Relaxed structures from a DFT study of a free-standing (001) film of 6 cation layers cut from polar orthorhombic (Pca21) Hf0.5Zr0.5O2; polar axis c, Hf and Zr in alternate planes, with 1 × (F⁻ added on the positive face and H⁺ added on the negative face) per 26 Å² cell

They can include metastable forms, forms that only their symmetry keeps from distorting, and reference structures, such as a clean host or a free molecule. Many lattices were held, and may come from another functional. Learned potentials proposed many of the starting structures, and made any amorphous part.

A film (1 F, 1 H, 6 Hf, 24 O and 6 Zr atoms), relaxed in r2SCAN+rVV10:
38
Lattice="5.0381 0 0 -0.0016 5.2489 0 0 0 29.8" pbc="T T F"
F 2.173 1.021 7.008
O 0.417 3.284 7.798
O 4.429 0.531 8.21
Zr 3.792 2.366 8.346
Hf 1.198 5.074 8.38
O 2.722 3.911 9.338
O 2.215 1.296 9.525
O 4.542 2.087 10.3
O 0.465 4.639 10.324
Hf 3.679 0.193 10.716
Zr 1.377 2.797 10.791
O 2.337 1.346 12.016
O 2.783 4.002 11.955
O 4.674 0.643 12.635
O 0.484 3.252 12.725
Zr 3.74 2.436 13.261
Hf 1.377 5.073 13.266
O 2.34 1.23 14.519
O 2.771 3.883 14.515
O 0.409 4.592 15.143
O 4.668 1.951 15.17
Hf 3.702 0.17 15.788
Zr 1.389 2.793 15.763
O 2.348 1.379 17.036
O 2.76 4.022 17.065
O 4.697 0.671 17.658
O 0.436 3.299 17.661
Zr 3.753 2.465 18.285
Hf 1.335 5.052 18.345
O 2.371 1.249 19.49
O 2.78 3.872 19.586
O 4.76 1.922 20.248
O 0.385 4.575 20.247
Hf 3.608 0.215 20.773
Zr 1.533 2.707 20.852
O 2.482 1.438 21.994
O 2.715 4.122 22.143
H 2.312 4.71 22.792

A film (1 F, 1 H, 6 Hf, 24 O and 6 Zr atoms), relaxed in r2SCAN+rVV10:
38
Lattice="5.0381 0 0 -0.0016 5.2489 0 0 0 29.7" pbc="T T F"
F 2.133 1.021 7.019
O 0.379 3.296 7.81
O 4.391 0.543 8.234
Zr 3.757 2.379 8.365
Hf 1.161 5.085 8.396
O 2.684 3.923 9.356
O 2.176 1.308 9.541
O 4.506 2.101 10.319
O 0.429 4.65 10.342
Hf 3.644 0.206 10.733
Zr 1.342 2.809 10.81
O 2.302 1.359 12.035
O 2.748 4.015 11.973
O 4.639 0.657 12.654
O 0.449 3.266 12.744
Zr 3.704 2.45 13.281
Hf 1.343 5.086 13.285
O 2.304 1.244 14.542
O 2.735 3.896 14.533
O 4.632 1.967 15.192
O 0.374 4.604 15.165
Hf 3.669 0.184 15.808
Zr 1.355 2.808 15.787
O 2.311 1.39 17.063
O 2.725 4.035 17.078
O 4.663 0.684 17.675
O 0.403 3.315 17.696
Zr 3.721 2.473 18.313
Hf 1.311 5.076 18.361
O 2.334 1.259 19.523
O 2.74 3.905 19.589
O 4.724 1.925 20.257
O 0.363 4.595 20.305
Hf 3.569 0.237 20.843
Zr 1.495 2.743 20.838
O 2.495 1.518 22.015
O 2.756 4.089 22.179
H 3.151 3.366 22.681
